Relaxed structures: Fm-3m Al(111) on I41/amd CaCrO4(100)

14 cells of Al(111) on 2 of CaCrO4(100), with [2-31] along [010]; the film is strained by −2.9% and −3.0% in the plane and +2.5% along its normal. The learned potential PET-MAD placed the film on the substrate, for up to three pairs of terminations. DFT then relaxed up to 6 Å on each side of the interface, with the rest of the substrate held and the rest of the film rigid, and the same atoms of each slab alone.

The interface (Al84Ca20Cr20O80), relaxed in r2SCAN+rVV10:
204
Lattice="0 7.2173 0 -12.5123 0 0 0 0 44.8" pbc="T T F"
O -9.941 3.602 6.986
O -3.684 3.602 6.986
O -10.39 7.202 6.986
O -4.134 7.202 6.986
O -8.338 1.289 8.16
O -2.082 1.289 8.16
O -11.992 2.297 8.164
O -5.735 2.297 8.164
Cr -10.974 3.598 8.216
Cr -4.718 3.598 8.216
O -11.995 4.896 8.173
O -5.739 4.896 8.173
O -8.335 5.907 8.177
O -2.079 5.907 8.177
Cr -9.357 7.206 8.216
Cr -3.1 7.206 8.216
Ca -7.874 3.598 8.336
Ca -1.618 3.598 8.336
Ca -12.459 7.207 8.335
Ca -6.203 7.207 8.335
O -10.006 3.594 9.556
O -3.75 3.594 9.556
O -10.325 7.212 9.555
O -4.069 7.212 9.555
O -6.808 0.003 10.564
O -0.552 0.003 10.564
O -7.263 3.6 10.565
O -1.007 3.6 10.565
Ca -9.397 3.607 11.843
Ca -3.14 3.607 11.843
Ca -10.934 7.215 11.841
Ca -4.678 7.215 11.841
O -8.81 1.297 11.867
O -2.554 1.297 11.867
O -11.522 2.306 11.874
O -5.266 2.306 11.874
Cr -6.262 3.605 11.865
Cr -0.006 3.605 11.865
O -11.525 4.906 11.864
O -5.269 4.906 11.864
O -8.805 5.914 11.864
O -2.548 5.914 11.864
Cr -7.812 7.216 11.863
Cr -1.556 7.216 11.863
O -6.811 0 13.157
O -0.554 0 13.157
O -7.266 3.609 13.157
O -1.01 3.609 13.157
O -10.394 0 14.147
O -4.138 0 14.147
O -9.939 3.609 14.147
O -3.683 3.609 14.147
Cr -9.384 0 15.457
Ca -6.256 0 15.457
Cr -3.128 0 15.457
Ca 0 0 15.457
O -8.375 1.309 15.457
O -2.119 1.309 15.457
O -11.958 2.299 15.457
O -5.702 2.299 15.457
Cr -10.948 3.609 15.457
Ca -7.82 3.609 15.457
Cr -4.692 3.609 15.457
Ca -1.564 3.609 15.457
O -11.958 4.918 15.457
O -5.702 4.918 15.457
O -8.375 5.908 15.457
O -2.119 5.908 15.457
O -10.394 0 16.766
O -4.138 0 16.766
O -9.939 3.609 16.766
O -3.683 3.609 16.766
O -6.811 0 17.756
O -0.554 0 17.756
O -7.266 3.609 17.756
O -1.01 3.609 17.756
Ca -10.96 0.005 19.046
Cr -7.846 0.019 19.02
O -8.856 1.309 19.007
O -5.23 2.317 19.027
Cr -12.502 3.631 19.041
Cr -6.247 3.603 19.041
O -11.486 4.915 19.005
O -2.605 5.922 19.018
Cr -1.585 7.206 19.026
Ca -4.702 0.011 19.059
O -2.561 1.304 19.074
O -11.523 2.316 19.084
Ca -9.384 3.616 19.052
Ca -3.123 3.614 19.051
O -5.269 4.917 19.071
O -8.826 5.924 19.063
O -6.848 0.067 20.332
O -0.587 7.149 20.337
O -7.229 3.564 20.369
O -0.961 3.69 20.375
O -10.476 0.039 21.4
O -9.896 3.669 21.411
O -3.622 3.674 21.407
O -4.231 0.049 21.452
Ca -6.372 0.035 22.486
Ca -0.072 0.065 22.499
O -2.035 1.448 22.584
Ca -7.801 3.627 22.563
Cr -4.725 3.788 22.609
Ca -1.534 3.757 22.582
Cr -3.106 0.189 22.653
Cr -10.946 3.527 22.661
O -8.346 5.929 22.689
Cr -9.404 7.212 22.656
O -8.467 1.357 22.886
O -11.978 2.279 22.948
O -5.787 5.023 22.854
O -2.181 6.033 22.932
O -5.729 2.256 23.021
O -11.996 5.024 23.076
O -10.401 7.018 24.169
O -3.957 0.411 24.264
O -3.868 3.38 24.265
O -10.051 3.999 24.289
Al -4.976 1.935 24.618
Al -11.218 5.388 24.653
Al -10.136 0.65 25.832
Al -9.273 3.271 25.803
Al -3.837 4.325 25.838
Al -3.023 6.925 25.789
Al -7.404 1.203 25.976
Al -0.325 0.107 26.099
Al -2.03 2.186 26.141
Al -11.983 2.672 26.1
Al -6.578 3.745 26.11
Al -1.129 4.807 26.052
Al -8.307 5.8 26.135
Al -5.729 6.314 26.09
Al -8.647 0.176 28.317
Al -5.949 0.701 28.303
Al -3.313 1.191 28.289
Al -10.4 2.237 28.305
Al -7.742 2.738 28.316
Al -5.031 3.263 28.296
Al -2.398 3.786 28.315
Al -12.196 4.298 28.326
Al -9.563 4.79 28.288
Al -4.148 5.858 28.312
Al -1.491 6.355 28.322
Al -11.283 6.862 28.287
Al -0.588 1.713 28.398
Al -6.846 5.325 28.39
Al -4.442 0.174 30.652
Al -1.761 0.689 30.652
Al -11.592 1.205 30.652
Al -8.911 1.72 30.652
Al -6.23 2.236 30.652
Al -3.549 2.751 30.652
Al -0.868 3.267 30.652
Al -10.699 3.782 30.652
Al -8.017 4.298 30.652
Al -5.336 4.813 30.652
Al -2.655 5.329 30.652
Al -12.486 5.844 30.652
Al -9.805 6.36 30.652
Al -7.124 6.875 30.652
Al -0.272 0.174 33.005
Al -10.103 0.689 33.005
Al -7.421 1.205 33.005
Al -4.74 1.72 33.005
Al -2.059 2.236 33.005
Al -11.89 2.751 33.005
Al -9.209 3.267 33.005
Al -6.528 3.782 33.005
Al -3.847 4.298 33.005
Al -1.165 4.813 33.005
Al -10.996 5.329 33.005
Al -8.315 5.844 33.005
Al -5.634 6.36 33.005
Al -2.953 6.875 33.005
Al -8.611 0.169 35.361
Al -5.929 0.685 35.361
Al -3.248 1.2 35.361
Al -0.567 1.716 35.361
Al -10.398 2.231 35.361
Al -7.717 2.747 35.361
Al -5.036 3.263 35.361
Al -2.354 3.778 35.361
Al -12.186 4.294 35.361
Al -9.504 4.809 35.361
Al -6.823 5.325 35.361
Al -4.142 5.84 35.361
Al -1.461 6.356 35.361
Al -11.292 6.871 35.361
Al -4.443 0.165 37.732
Al -1.761 0.681 37.732
Al -11.592 1.196 37.732
Al -8.911 1.712 37.732
Al -6.23 2.227 37.732
Al -3.549 2.743 37.732
Al -0.868 3.258 37.732
Al -10.699 3.774 37.732
Al -8.018 4.289 37.732
Al -5.336 4.805 37.732
Al -2.655 5.321 37.732
Al -12.486 5.836 37.732
Al -9.805 6.352 37.732
Al -7.124 6.867 37.732

The strained slab of Fm-3m Al(111) alone (Al84), relaxed in r2SCAN+rVV10:
84
Lattice="0 7.2173 0 -12.5123 0 0 0 0 25.6" pbc="T T F"
Al -0.336 0.145 6.993
Al -10.167 0.661 6.993
Al -7.486 1.176 6.993
Al -4.804 1.692 6.993
Al -2.123 2.207 6.993
Al -11.954 2.723 6.993
Al -9.273 3.238 6.993
Al -6.592 3.754 6.993
Al -3.911 4.269 6.993
Al -1.23 4.785 6.993
Al -11.061 5.3 6.993
Al -8.379 5.816 6.993
Al -5.698 6.331 6.993
Al -3.017 6.847 6.993
Al -8.648 0.155 9.317
Al -5.967 0.671 9.317
Al -3.285 1.186 9.317
Al -0.604 1.702 9.317
Al -10.435 2.217 9.317
Al -7.754 2.733 9.317
Al -5.073 3.248 9.317
Al -2.392 3.764 9.317
Al -12.223 4.279 9.317
Al -9.542 4.795 9.317
Al -6.861 5.31 9.317
Al -4.179 5.826 9.317
Al -1.498 6.341 9.317
Al -11.329 6.857 9.317
Al -4.462 0.151 11.62
Al -1.781 0.667 11.62
Al -11.612 1.182 11.62
Al -8.931 1.698 11.62
Al -6.25 2.213 11.62
Al -3.568 2.729 11.62
Al -0.887 3.244 11.62
Al -10.718 3.76 11.62
Al -8.037 4.275 11.62
Al -5.356 4.791 11.62
Al -2.675 5.306 11.62
Al -12.506 5.822 11.62
Al -9.825 6.337 11.62
Al -7.143 6.853 11.62
Al -0.291 0.151 13.973
Al -10.123 0.667 13.973
Al -7.441 1.182 13.973
Al -4.76 1.698 13.973
Al -2.079 2.213 13.973
Al -11.91 2.729 13.973
Al -9.229 3.244 13.973
Al -6.548 3.76 13.973
Al -3.866 4.275 13.973
Al -1.185 4.791 13.973
Al -11.016 5.306 13.973
Al -8.335 5.822 13.973
Al -5.654 6.337 13.973
Al -2.973 6.853 13.973
Al -8.63 0.147 16.329
Al -5.949 0.662 16.329
Al -3.268 1.178 16.329
Al -0.587 1.693 16.329
Al -10.418 2.209 16.329
Al -7.737 2.724 16.329
Al -5.055 3.24 16.329
Al -2.374 3.755 16.329
Al -12.205 4.271 16.329
Al -9.524 4.786 16.329
Al -6.843 5.302 16.329
Al -4.162 5.817 16.329
Al -1.48 6.333 16.329
Al -11.312 6.848 16.329
Al -4.462 0.143 18.701
Al -1.781 0.658 18.701
Al -11.612 1.174 18.701
Al -8.931 1.689 18.701
Al -6.25 2.205 18.701
Al -3.569 2.72 18.701
Al -0.887 3.236 18.701
Al -10.718 3.751 18.701
Al -8.037 4.267 18.701
Al -5.356 4.782 18.701
Al -2.675 5.298 18.701
Al -12.506 5.813 18.701
Al -9.825 6.329 18.701
Al -7.144 6.844 18.701
